Relaxed structures from a DFT study of the 180° domain wall on (10-10) in wurtzite Al0.250Ga0.750N

They can include metastable forms and reference structures, such as a clean host or a free molecule. Learned potentials proposed many of the starting structures, and made any amorphous part.

The alloy with the wall at one place (27 Al, 81 Ga and 108 N atoms), relaxed in r2SCAN+rVV10:
216
Lattice="10.2601 0 0.0012 0 9.4714 -0.0001 0.0021 1.5799 24.6943" pbc="T T T"
N 7.918 5.404 0.929
N 7.933 8.592 0.915
N 2.844 2.286 0.964
Ga 4.818 2.279 0.973
N 7.982 2.314 0.998
Al 9.894 2.285 0.968
N 2.82 5.435 0.966
Ga 4.807 5.436 0.984
Ga 9.909 5.428 0.974
N 2.872 8.591 0.977
Al 4.785 8.597 0.963
Ga 9.911 8.6 0.963
N 0.262 0.738 1.815
Ga 2.203 0.703 1.835
N 5.394 0.662 1.837
Ga 7.331 0.7 1.828
Ga 2.186 3.854 1.841
Al 7.361 3.867 1.841
Ga 2.201 7.018 1.85
Ga 7.336 7.009 1.831
N 5.395 7.057 1.834
N 0.238 3.82 1.865
N 5.474 3.856 1.855
N 0.253 7.018 1.883
N 7.982 3.901 3.641
N 2.817 0.702 3.687
Ga 4.763 0.697 3.676
N 7.958 0.697 3.667
Ga 9.898 0.705 3.666
N 2.841 3.864 3.677
Ga 4.782 3.867 3.675
Al 9.882 3.867 3.661
N 2.836 7.011 3.691
Ga 4.775 7.013 3.678
N 7.992 6.981 3.679
Al 9.887 7.007 3.672
N 0.231 5.433 4.524
N 0.243 2.325 4.55
Ga 2.193 2.29 4.599
N 5.398 2.281 4.588
Ga 7.346 2.3 4.567
Ga 2.183 5.434 4.597
N 5.46 5.44 4.583
Al 7.361 5.433 4.565
N 0.244 8.557 4.55
Ga 2.193 8.589 4.607
N 5.396 8.592 4.597
Ga 7.343 8.581 4.583
Ga 4.748 2.283 6.413
N 7.972 2.285 6.402
Ga 9.915 2.288 6.403
N 2.798 5.433 6.45
Ga 4.757 5.437 6.397
N 7.956 5.431 6.36
Ga 9.907 5.434 6.39
Ga 4.747 8.593 6.42
N 7.972 8.596 6.419
Ga 9.915 8.592 6.407
N 2.793 2.286 6.457
N 2.791 8.594 6.47
N 0.316 0.704 7.308
Al 2.209 0.709 7.33
N 5.389 0.703 7.324
Ga 7.332 0.71 7.322
N 0.316 3.866 7.314
Al 2.211 3.862 7.336
N 5.388 3.864 7.33
Ga 7.334 3.863 7.32
N 0.315 7.008 7.308
Al 2.207 7.007 7.328
N 5.389 7.01 7.328
Ga 7.332 7.004 7.31
N 2.804 0.747 9.127
Ga 9.905 0.714 9.137
N 2.788 3.857 9.144
Ga 9.919 3.86 9.147
N 2.794 6.973 9.127
N 7.968 7.001 9.142
Ga 9.918 7.003 9.14
Ga 4.758 0.713 9.155
N 7.954 0.746 9.165
N 7.962 3.829 9.16
Ga 4.751 3.861 9.161
Ga 4.748 7.005 9.155
Al 2.206 2.292 10.041
Al 2.218 5.423 10.049
Ga 2.2 8.598 10.028
Ga 7.328 8.598 10.035
N 0.318 2.278 10.058
N 5.444 2.285 10.054
Al 7.337 2.289 10.051
N 0.322 5.436 10.061
N 5.373 5.439 10.109
Ga 7.321 5.425 10.063
N 0.26 8.599 10.052
N 5.384 8.591 10.058
N 2.817 2.318 11.839
N 7.946 2.327 11.846
N 2.867 5.396 11.84
Ga 4.766 2.294 11.883
Ga 9.897 2.285 11.886
Al 4.762 5.438 11.901
N 7.965 5.401 11.905
Ga 9.904 5.432 11.888
N 2.836 8.599 11.867
Ga 4.772 8.581 11.905
N 7.96 8.587 11.869
Ga 9.898 8.598 11.892
N 0.322 3.858 12.744
Al 2.229 3.864 12.733
N 5.42 3.896 12.731
Al 7.334 3.855 12.747
Ga 2.235 6.993 12.737
Ga 2.212 10.192 12.746
Ga 7.368 10.19 12.745
N 0.259 7.016 12.768
N 5.353 6.973 12.802
Ga 7.349 7.006 12.767
N 0.224 10.177 12.812
N 5.388 10.181 12.765
N 7.47 3.849 14.626
N 2.357 3.861 14.616
Ga 0.37 3.851 14.679
Ga 5.483 3.867 14.674
Ga 0.339 7.036 14.704
N 2.311 7.011 14.675
Al 5.498 7.02 14.683
N 7.415 7.061 14.716
N 7.47 10.139 14.684
Al 0.35 10.164 14.692
N 2.263 10.176 14.69
Ga 5.489 10.162 14.696
Ga 8.08 2.274 15.548
Ga 2.954 5.432 15.548
Ga 8.057 5.437 15.541
N 4.896 5.474 15.548
N 4.869 8.557 15.548
N 10.023 2.249 15.556
Ga 2.931 2.285 15.553
N 4.872 2.282 15.567
N 9.995 5.43 15.57
Ga 2.93 8.596 15.552
Al 8.075 8.602 15.556
N 9.971 8.637 15.594
N 7.466 2.245 17.405
Ga 0.376 2.268 17.405
N 2.322 2.316 17.406
Ga 5.513 2.282 17.403
Ga 0.389 5.434 17.4
N 2.337 5.4 17.401
Ga 5.499 5.433 17.398
N 7.441 5.43 17.388
Al 0.349 8.611 17.386
N 2.244 8.598 17.376
Ga 5.529 8.598 17.383
N 7.481 8.639 17.36
Al 2.929 3.856 18.3
N 4.825 3.854 18.306
Ga 8.08 3.851 18.302
N 10.023 3.857 18.339
Ga 2.928 7.026 18.288
N 4.876 7.027 18.296
Ga 8.077 7.029 18.282
N 10.027 7.051 18.269
N 9.99 10.138 18.324
Ga 2.918 10.168 18.297
N 4.863 10.167 18.298
Al 8.084 10.167 18.292
Al 0.382 3.849 20.118
N 2.282 3.855 20.078
Ga 5.495 3.85 20.133
N 7.435 3.856 20.13
Ga 0.382 7.024 20.114
Ga 5.494 7.028 20.133
N 7.443 7.024 20.117
N 2.329 7.057 20.138
N 2.27 10.137 20.137
Al 0.368 10.175 20.111
Ga 5.504 10.171 20.13
N 7.454 10.169 20.074
Ga 2.934 2.273 21.013
Ga 8.084 2.27 21.027
N 10.041 2.281 20.985
Ga 2.932 5.436 21.01
N 4.873 5.438 21.036
Ga 8.084 5.44 21.027
N 10.032 5.401 21.001
Al 2.929 8.606 21.023
N 4.826 8.604 21.047
Ga 8.081 8.602 21.033
N 10.021 8.632 21.005
N 4.885 2.272 21.085
N 2.295 2.278 22.849
N 2.295 5.435 22.845
N 2.312 8.603 22.812
N 7.409 2.242 22.868
Ga 0.362 2.284 22.856
Al 5.514 2.27 22.875
Ga 0.359 5.431 22.863
Ga 5.516 5.434 22.869
N 7.458 5.476 22.871
Ga 0.369 8.602 22.852
Ga 5.514 8.61 22.877
N 7.462 8.595 22.889
N 4.916 3.822 23.725
Ga 2.93 3.858 23.725
Ga 8.032 3.855 23.741
Ga 2.916 7.021 23.723
N 4.887 7.018 23.746
Al 8.054 7.027 23.741
N 9.966 7.021 23.723
Ga 2.934 10.173 23.73
Al 8.047 10.168 23.731
N 9.958 10.175 23.716
N 10.016 3.855 23.783
N 4.923 10.211 23.776

The alloy with the wall at one place (27 Al, 81 Ga and 108 N atoms), relaxed in r2SCAN+rVV10:
216
Lattice="10.2601 0 -0.0026 0 9.4714 -0.0003 -0.007 1.5794 24.6945" pbc="T T T"
N 2.816 5.439 0.949
N 2.782 8.588 0.89
Ga 4.771 8.6 0.949
N 7.908 8.59 0.912
N 2.866 2.283 0.969
Al 4.782 2.286 0.957
N 7.924 2.314 0.982
Ga 9.899 2.295 0.991
Ga 4.793 5.421 0.971
N 7.971 5.401 0.986
Al 9.885 5.429 0.975
Ga 9.893 8.586 0.963
Ga 2.201 0.694 1.824
N 5.363 0.733 1.828
Ga 7.305 0.701 1.825
N 5.442 3.819 1.822
Ga 2.18 3.861 1.825
Al 7.332 3.863 1.843
N 0.233 6.979 1.838
Ga 2.178 7.02 1.824
N 5.39 7.019 1.845
Ga 7.329 7.008 1.838
N 0.264 0.696 1.851
N 0.235 3.901 1.881
N 7.963 3.897 3.64
N 2.79 0.661 3.687
Ga 4.739 0.698 3.671
N 7.948 0.693 3.662
Ga 9.889 0.694 3.685
N 2.831 3.865 3.657
Ga 4.771 3.863 3.659
Al 9.867 3.872 3.669
N 2.791 7.046 3.683
Ga 4.746 7.01 3.679
N 7.937 6.982 3.69
Ga 9.881 7.006 3.689
N 0.23 2.325 4.547
Ga 2.181 2.284 4.568
N 5.382 2.279 4.577
Ga 7.33 2.296 4.563
N 0.219 5.394 4.605
Ga 2.171 5.434 4.576
N 5.443 5.437 4.578
Al 7.346 5.426 4.575
N 0.282 8.587 4.622
Al 2.18 8.589 4.577
N 5.386 8.591 4.583
Ga 7.326 8.585 4.587
N 2.786 2.317 6.417
Ga 4.742 2.285 6.405
N 7.956 2.287 6.4
Ga 9.898 2.291 6.399
N 2.802 5.401 6.414
Ga 4.753 5.438 6.399
N 7.988 5.431 6.36
Al 9.89 5.434 6.4
N 2.797 8.588 6.357
Ga 4.743 8.584 6.41
N 8.001 8.589 6.412
Al 9.896 8.582 6.4
N 0.231 0.665 7.291
Ga 2.176 0.698 7.296
N 5.379 0.699 7.306
Ga 7.322 0.701 7.303
N 0.277 3.899 7.301
Al 2.177 3.863 7.303
N 5.391 3.862 7.311
Ga 7.326 3.868 7.313
N 0.217 7.01 7.276
Ga 2.173 7.01 7.3
Ga 7.324 7.002 7.302
N 5.372 7.01 7.354
N 2.826 0.697 9.129
Ga 4.764 0.695 9.149
N 7.935 0.739 9.149
Ga 9.874 0.695 9.141
N 2.823 3.857 9.08
Ga 4.765 3.87 9.149
Ga 9.867 3.866 9.14
N 2.875 7.019 9.121
Al 4.766 7.006 9.15
Ga 9.873 7.014 9.14
N 7.918 3.865 9.181
N 7.935 6.97 9.157
N 0.235 2.282 10.023
Ga 2.209 2.288 10.004
N 5.426 2.282 10.006
Al 7.336 2.285 10.022
N 0.252 5.438 10.022
Ga 2.225 5.436 9.998
Al 7.309 5.43 10.021
N 5.386 5.473 10.034
Ga 2.208 8.585 10.02
N 5.361 8.555 10.005
Ga 7.343 8.594 10.009
N 0.22 8.591 10.062
N 7.472 2.24 11.907
N 2.29 2.284 11.939
Ga 5.474 2.28 11.943
N 2.304 5.434 11.934
Al 5.476 5.44 11.922
N 7.392 5.432 11.906
Al 0.328 8.601 11.948
Ga 5.459 8.588 11.942
Ga 0.31 2.269 11.963
Ga 0.332 5.439 11.957
N 2.239 8.59 11.961
N 7.438 8.636 11.951
Ga 2.921 3.859 12.827
N 4.87 3.895 12.796
Ga 8.04 3.852 12.804
Ga 2.921 7.014 12.82
N 4.862 6.976 12.8
Ga 8.044 7.016 12.794
N 9.982 7.05 12.8
N 9.956 10.13 12.845
Ga 2.894 10.171 12.829
N 4.83 10.172 12.823
Al 8.061 10.177 12.805
N 9.98 3.863 12.869
Ga 5.496 3.858 14.644
Ga 0.352 7.019 14.646
Ga 5.486 7.009 14.646
N 7.429 7.012 14.64
Al 0.325 10.18 14.641
Ga 5.508 10.178 14.644
N 7.459 10.215 14.609
Al 0.339 3.846 14.657
N 7.437 3.818 14.661
N 2.232 3.856 14.659
N 2.293 7.013 14.663
N 2.218 10.176 14.659
N 4.839 2.279 15.543
Al 8.059 2.273 15.542
N 9.966 2.277 15.51
N 10.006 5.403 15.537
N 4.854 8.601 15.546
Ga 8.052 8.608 15.544
N 10.003 8.63 15.539
Ga 2.895 2.276 15.569
Ga 2.906 5.426 15.582
N 4.85 5.43 15.558
Ga 8.054 5.426 15.558
Ga 2.905 8.607 15.573
N 7.429 2.271 17.327
Ga 0.36 2.276 17.361
N 2.314 2.276 17.432
Ga 5.473 2.278 17.377
Ga 0.371 5.434 17.381
N 2.324 5.435 17.449
Ga 5.464 5.434 17.396
N 7.409 5.438 17.389
Ga 0.371 8.599 17.377
N 2.325 8.599 17.437
Ga 5.461 8.597 17.389
N 7.406 8.598 17.371
Al 2.91 3.847 18.305
N 4.804 3.848 18.297
Ga 8.046 3.846 18.285
N 9.988 3.853 18.287
Al 2.91 7.021 18.307
N 4.803 7.016 18.298
Ga 8.044 7.024 18.297
N 9.988 7.017 18.282
Al 2.908 10.176 18.312
N 4.804 10.18 18.299
Ga 8.043 10.174 18.295
N 9.988 10.175 18.294
Ga 0.369 3.85 20.12
N 2.324 3.811 20.104
Ga 5.461 3.842 20.125
N 7.408 3.845 20.115
Ga 0.358 7.027 20.119
Ga 5.472 7.025 20.122
N 2.312 7.059 20.103
N 7.424 7.059 20.14
N 7.413 10.136 20.134
Ga 0.367 10.169 20.127
N 2.332 10.175 20.121
Ga 5.458 10.177 20.131
Al 2.92 2.267 21.023
Ga 8.038 2.264 21.039
N 9.982 2.278 21.034
Ga 2.916 5.437 21.003
N 4.855 5.435 21.032
Ga 8.049 5.441 21.013
N 9.995 5.437 21.026
Al 2.909 8.607 21.014
N 4.797 8.593 21.032
Al 8.041 8.6 21.03
N 9.935 8.594 21.029
N 4.818 2.28 21.084
N 2.304 2.241 22.82
N 2.283 5.43 22.841
N 7.414 5.438 22.846
N 2.296 8.639 22.808
N 7.433 8.631 22.827
N 7.358 2.238 22.874
Ga 0.36 2.275 22.873
Al 5.466 2.278 22.868
Ga 0.345 5.438 22.878
Ga 5.478 5.423 22.87
Ga 0.347 8.597 22.866
Ga 5.482 8.609 22.853
Ga 2.909 3.839 23.719
Ga 7.999 3.841 23.736
N 9.983 3.852 23.75
Ga 2.889 7.035 23.706
N 4.867 7.021 23.733
Ga 8.023 7.028 23.734
Al 2.91 10.171 23.705
N 4.821 10.205 23.702
Al 8.018 10.173 23.725
N 9.929 10.174 23.72
N 4.899 3.819 23.769
N 10.014 7.02 23.792

The alloy with the wall at one place (27 Al, 81 Ga and 108 N atoms), relaxed in r2SCAN+rVV10:
216
Lattice="10.2601 0 0 0 9.4714 0 -0.0133 1.5787 24.6946" pbc="T T T"
N 2.819 5.44 0.947
N 2.786 8.589 0.889
Ga 4.774 8.601 0.949
N 7.912 8.591 0.911
N 2.869 2.284 0.967
Al 4.786 2.287 0.957
N 7.927 2.315 0.981
Ga 9.902 2.296 0.991
Ga 4.796 5.421 0.971
N 7.974 5.402 0.985
Al 9.888 5.43 0.975
Ga 9.897 8.587 0.963
N 0.268 0.697 1.847
Ga 2.205 0.695 1.821
N 5.366 0.734 1.828
Ga 7.308 0.702 1.823
N 5.445 3.82 1.822
Ga 2.183 3.862 1.821
Al 7.336 3.864 1.841
N 0.236 6.98 1.834
Ga 2.181 7.021 1.821
N 5.393 7.02 1.846
Ga 7.331 7.009 1.836
N 0.239 3.902 1.878
N 7.967 3.898 3.64
N 2.796 0.662 3.684
Ga 4.745 0.699 3.675
N 7.953 0.694 3.661
Ga 9.895 0.695 3.685
N 2.836 3.866 3.652
Ga 4.777 3.864 3.662
Al 9.872 3.873 3.669
N 2.796 7.047 3.68
Ga 4.752 7.01 3.682
N 7.942 6.983 3.689
Ga 9.887 7.008 3.689
N 0.237 2.325 4.54
Ga 2.186 2.286 4.56
N 5.386 2.281 4.582
Ga 7.33 2.296 4.556
N 0.224 5.397 4.599
Ga 2.174 5.434 4.568
N 5.447 5.437 4.582
Al 7.346 5.428 4.569
N 0.288 8.588 4.619
Al 2.184 8.591 4.567
N 5.391 8.592 4.585
Ga 7.327 8.585 4.579
N 2.816 8.588 6.346
N 2.804 2.323 6.412
Ga 4.75 2.288 6.421
N 7.972 2.286 6.391
Ga 9.904 2.289 6.399
N 2.821 5.398 6.407
Ga 4.762 5.438 6.414
N 7.999 5.434 6.356
Al 9.89 5.438 6.4
Ga 4.755 8.583 6.422
N 8.014 8.588 6.407
Al 9.9 8.583 6.406
N 0.206 7.009 7.247
N 0.228 0.667 7.261
Ga 2.21 0.7 7.258
N 5.382 0.7 7.286
Ga 7.364 0.701 7.279
N 0.274 3.9 7.252
Al 2.186 3.866 7.277
N 5.396 3.863 7.301
Ga 7.369 3.867 7.29
Ga 2.197 7.008 7.254
N 5.373 7.011 7.334
Ga 7.364 7.005 7.286
Ga 0.307 0.699 9.207
N 2.286 0.7 9.193
Ga 5.458 0.695 9.218
N 7.441 0.737 9.22
Ga 0.308 3.867 9.2
N 2.299 3.865 9.154
Ga 5.471 3.872 9.231
N 7.459 3.858 9.243
Ga 0.3 7.013 9.202
N 2.275 7.012 9.186
Al 5.484 7.008 9.213
N 7.397 6.981 9.241
Ga 2.903 2.288 10.067
N 4.838 2.283 10.097
Al 8.037 2.285 10.081
N 9.923 2.285 10.086
Ga 2.927 5.436 10.061
Al 8.021 5.431 10.09
N 9.906 5.436 10.092
N 4.873 5.478 10.114
Ga 2.907 8.588 10.076
N 4.855 8.551 10.07
Ga 8.035 8.597 10.089
N 9.975 8.592 10.134
N 7.455 2.239 11.888
Ga 0.329 2.271 11.923
N 2.272 2.284 11.905
Ga 5.498 2.28 11.92
Ga 0.344 5.439 11.912
N 2.282 5.434 11.896
Al 5.481 5.441 11.907
N 7.38 5.432 11.877
Al 0.334 8.601 11.922
N 2.229 8.592 11.908
Ga 5.484 8.587 11.913
N 7.425 8.637 11.941
Ga 2.911 3.86 12.828
N 4.87 3.895 12.797
Ga 8.038 3.854 12.813
Ga 2.91 7.018 12.816
N 4.862 6.979 12.799
Ga 8.04 7.013 12.807
N 9.988 7.048 12.797
N 9.959 10.134 12.839
Ga 2.888 10.169 12.826
N 4.834 10.169 12.818
Al 8.055 10.178 12.819
N 9.988 3.863 12.861
Al 0.333 3.846 14.646
Ga 5.488 3.859 14.639
Ga 0.346 7.018 14.637
Ga 5.477 7.011 14.64
N 7.424 7.012 14.644
Al 0.32 10.182 14.632
Ga 5.499 10.178 14.637
N 7.454 10.217 14.613
N 7.434 3.819 14.662
N 2.229 3.857 14.655
N 2.289 7.015 14.656
N 2.215 10.175 14.652
N 4.836 2.279 15.543
Al 8.057 2.275 15.544
N 9.964 2.278 15.51
N 10.004 5.402 15.537
N 4.851 8.601 15.547
Ga 8.05 8.609 15.546
N 10 8.631 15.538
Ga 2.893 2.276 15.566
Ga 2.904 5.428 15.579
N 4.847 5.431 15.559
Ga 8.053 5.427 15.561
Ga 2.904 8.608 15.57
N 7.427 2.273 17.327
Ga 0.358 2.277 17.357
N 2.312 2.276 17.428
Ga 5.471 2.279 17.375
Ga 0.369 5.434 17.377
N 2.322 5.436 17.445
Ga 5.461 5.435 17.394
N 7.407 5.438 17.39
Ga 0.369 8.6 17.373
N 2.323 8.599 17.433
Ga 5.459 8.597 17.387
N 7.404 8.599 17.372
Al 2.909 3.848 18.302
N 4.802 3.849 18.296
Ga 8.045 3.847 18.285
N 9.987 3.853 18.288
Al 2.909 7.022 18.304
N 4.801 7.017 18.297
Ga 8.043 7.024 18.297
N 9.987 7.018 18.282
Al 2.907 10.177 18.309
N 4.803 10.181 18.298
Ga 8.042 10.175 18.295
N 9.987 10.176 18.293
N 2.324 3.812 20.101
Ga 5.46 3.843 20.124
N 7.408 3.846 20.115
Ga 0.369 3.85 20.117
Ga 0.358 7.027 20.117
Ga 5.471 7.026 20.121
N 2.312 7.06 20.101
N 7.424 7.059 20.139
N 7.413 10.137 20.133
Ga 0.367 10.17 20.124
N 2.332 10.176 20.119
Ga 5.458 10.178 20.13
Al 2.92 2.267 21.021
Ga 8.039 2.265 21.038
N 9.982 2.279 21.035
Ga 2.917 5.438 21
N 4.855 5.436 21.031
Ga 8.05 5.442 21.012
N 9.996 5.438 21.027
Al 2.909 8.607 21.012
N 4.797 8.594 21.031
Al 8.042 8.601 21.029
N 9.936 8.595 21.029
N 4.819 2.281 21.083
N 2.306 2.242 22.818
N 2.284 5.431 22.839
N 7.416 5.439 22.845
N 2.298 8.64 22.807
N 7.435 8.632 22.826
N 7.359 2.239 22.873
Ga 0.362 2.276 22.87
Al 5.468 2.279 22.867
Ga 0.346 5.439 22.875
Ga 5.48 5.424 22.869
Ga 0.349 8.598 22.863
Ga 5.483 8.61 22.852
Ga 2.912 3.84 23.717
Ga 8.001 3.841 23.734
N 9.985 3.853 23.75
Ga 2.892 7.036 23.704
N 4.87 7.021 23.732
Ga 8.025 7.029 23.733
Al 2.913 10.172 23.703
N 4.824 10.206 23.702
Al 8.02 10.174 23.723
N 9.93 10.175 23.72
N 4.901 3.82 23.768
N 10.015 7.021 23.792

The alloy with the wall at one place (27 Al, 81 Ga and 108 N atoms), relaxed in r2SCAN+rVV10:
216
Lattice="10.2601 0 0 0 9.4714 0 -0.0133 1.5787 24.6946" pbc="T T T"
N 2.793 8.589 0.896
N 7.919 8.591 0.916
N 2.876 2.284 0.975
Al 4.793 2.287 0.962
N 7.934 2.315 0.987
Ga 9.909 2.296 0.998
N 2.826 5.441 0.955
Ga 4.803 5.422 0.975
N 7.981 5.402 0.99
Al 9.895 5.43 0.983
Ga 4.781 8.601 0.954
Ga 9.904 8.587 0.97
Ga 2.212 0.695 1.83
N 5.373 0.734 1.833
Ga 7.316 0.702 1.829
N 5.452 3.82 1.826
Ga 2.191 3.862 1.83
Al 7.343 3.864 1.847
N 0.243 6.98 1.843
Ga 2.188 7.021 1.83
N 5.401 7.02 1.85
Ga 7.339 7.009 1.843
N 0.275 0.697 1.855
N 0.246 3.902 1.886
N 7.974 3.898 3.645
N 2.801 0.662 3.693
Ga 4.75 0.699 3.676
N 7.959 0.694 3.666
Ga 9.9 0.695 3.692
N 2.842 3.867 3.662
Ga 4.782 3.864 3.663
Al 9.878 3.874 3.676
N 2.803 7.047 3.689
Ga 4.757 7.011 3.683
N 7.949 6.984 3.694
Ga 9.893 7.007 3.696
N 0.242 2.326 4.552
Ga 2.193 2.285 4.574
N 5.395 2.28 4.582
Ga 7.342 2.296 4.568
N 0.231 5.396 4.61
Ga 2.183 5.435 4.584
N 5.455 5.438 4.583
Al 7.358 5.428 4.58
N 0.294 8.588 4.627
Al 2.192 8.59 4.584
N 5.398 8.592 4.588
Ga 7.338 8.586 4.592
N 2.799 2.32 6.423
Ga 4.753 2.287 6.408
N 7.968 2.287 6.403
Ga 9.909 2.293 6.404
N 2.816 5.402 6.421
Ga 4.765 5.439 6.402
N 8.002 5.432 6.364
Al 9.903 5.435 6.406
N 2.809 8.589 6.364
Ga 4.755 8.585 6.414
N 8.014 8.591 6.415
Al 9.908 8.583 6.407
N 0.244 0.666 7.297
Ga 2.192 0.701 7.306
N 5.392 0.701 7.31
Ga 7.338 0.701 7.313
N 0.293 3.9 7.305
Al 2.195 3.864 7.317
N 5.404 3.864 7.317
Ga 7.343 3.869 7.32
N 0.232 7.011 7.282
Ga 2.192 7.01 7.314
Ga 7.342 7.005 7.312
N 5.387 7.011 7.357
N 2.83 0.7 9.137
Ga 4.777 0.699 9.145
Ga 9.888 0.696 9.143
N 2.827 3.857 9.095
Ga 4.779 3.871 9.149
Ga 9.888 3.867 9.139
N 2.883 7.019 9.134
Al 4.785 7.006 9.147
Ga 9.891 7.014 9.141
N 7.94 0.738 9.159
N 7.927 3.865 9.183
N 7.943 6.975 9.163
Ga 2.198 2.287 10.041
N 5.441 2.284 10.046
Al 7.333 2.287 10.045
Ga 2.22 5.437 10.04
Al 7.315 5.433 10.044
Ga 2.196 8.588 10.047
N 5.386 8.556 10.028
N 0.26 2.283 10.055
N 0.284 5.439 10.055
N 5.411 5.475 10.072
N 0.246 8.592 10.096
Ga 7.331 8.595 10.052
N 7.936 2.244 11.838
N 7.96 5.435 11.819
N 2.842 2.277 11.88
Ga 4.785 2.282 11.88
Ga 9.88 2.271 11.895
N 2.893 5.432 11.873
Al 4.784 5.441 11.87
Ga 9.898 5.44 11.887
N 2.848 8.602 11.881
Ga 4.781 8.588 11.878
N 8.003 8.632 11.889
Al 9.892 8.601 11.894
N 5.376 3.898 12.736
Ga 7.358 3.851 12.733
N 5.382 6.98 12.737
Ga 7.365 7.02 12.732
N 0.245 7.051 12.741
N 5.454 10.167 12.733
Al 7.364 10.175 12.747
N 0.232 3.857 12.802
Ga 2.224 3.865 12.769
Ga 2.232 7.01 12.756
N 0.213 10.139 12.79
Ga 2.2 10.171 12.766
N 7.483 10.215 14.633
Al 0.332 3.845 14.684
N 7.452 3.818 14.676
N 2.24 3.858 14.715
Ga 5.469 3.859 14.674
Ga 0.321 7.019 14.684
N 2.296 7.014 14.695
Ga 5.461 7.011 14.675
N 7.441 7.014 14.669
Al 0.324 10.185 14.676
N 2.232 10.177 14.707
Ga 5.494 10.178 14.67
N 4.837 2.276 15.55
Al 8.07 2.275 15.533
N 9.966 2.279 15.522
Ga 8.055 5.424 15.55
N 9.998 5.399 15.548
Ga 8.058 8.612 15.54
Ga 2.905 2.276 15.576
Ga 2.909 5.432 15.586
N 4.844 5.431 15.569
Ga 2.911 8.604 15.573
N 4.85 8.604 15.553
N 9.998 8.635 15.552
N 7.437 2.273 17.326
Ga 0.369 2.277 17.372
N 2.321 2.276 17.442
Ga 5.485 2.278 17.387
Ga 0.378 5.434 17.39
Ga 5.472 5.435 17.407
N 7.414 5.438 17.39
Ga 0.38 8.601 17.388
N 2.331 8.599 17.444
Ga 5.47 8.598 17.399
N 7.411 8.599 17.375
N 2.328 5.437 17.459
Al 2.915 3.849 18.311
N 4.81 3.848 18.3
Ga 8.052 3.847 18.285
N 9.994 3.853 18.296
Al 2.914 7.022 18.314
N 4.808 7.018 18.302
Ga 8.049 7.024 18.297
N 9.993 7.018 18.289
Al 2.913 10.177 18.318
N 4.811 10.182 18.304
Ga 8.049 10.175 18.296
N 9.995 10.177 18.302
N 2.332 3.812 20.111
Ga 5.469 3.843 20.13
N 7.416 3.846 20.118
Ga 0.377 3.851 20.125
Ga 0.365 7.027 20.125
Ga 5.48 7.026 20.128
N 2.319 7.06 20.111
N 7.432 7.059 20.143
N 7.421 10.138 20.137
Ga 0.374 10.17 20.133
N 2.339 10.175 20.128
Ga 5.466 10.178 20.137
Al 2.927 2.267 21.029
Ga 8.046 2.265 21.043
N 9.989 2.279 21.042
Ga 2.924 5.438 21.008
N 4.863 5.436 21.037
Ga 8.057 5.442 21.016
N 10.003 5.438 21.034
Al 2.916 8.608 21.02
N 4.804 8.595 21.037
Al 8.049 8.601 21.033
N 9.943 8.595 21.036
N 4.826 2.281 21.089
N 2.313 2.242 22.826
N 2.291 5.431 22.847
N 2.304 8.64 22.815
N 7.442 8.632 22.831
N 7.366 2.239 22.878
Ga 0.369 2.276 22.878
Al 5.475 2.279 22.873
Ga 0.353 5.439 22.883
Ga 5.487 5.424 22.874
N 7.423 5.439 22.85
Ga 0.356 8.598 22.87
Ga 5.491 8.61 22.858
Ga 2.918 3.84 23.725
Ga 8.009 3.842 23.74
Ga 2.898 7.036 23.712
N 4.876 7.021 23.738
Ga 8.032 7.029 23.738
Al 2.919 10.173 23.711
N 4.83 10.206 23.707
Al 8.027 10.174 23.729
N 9.938 10.175 23.727
N 4.908 3.82 23.774
N 9.992 3.853 23.757
N 10.023 7.021 23.8
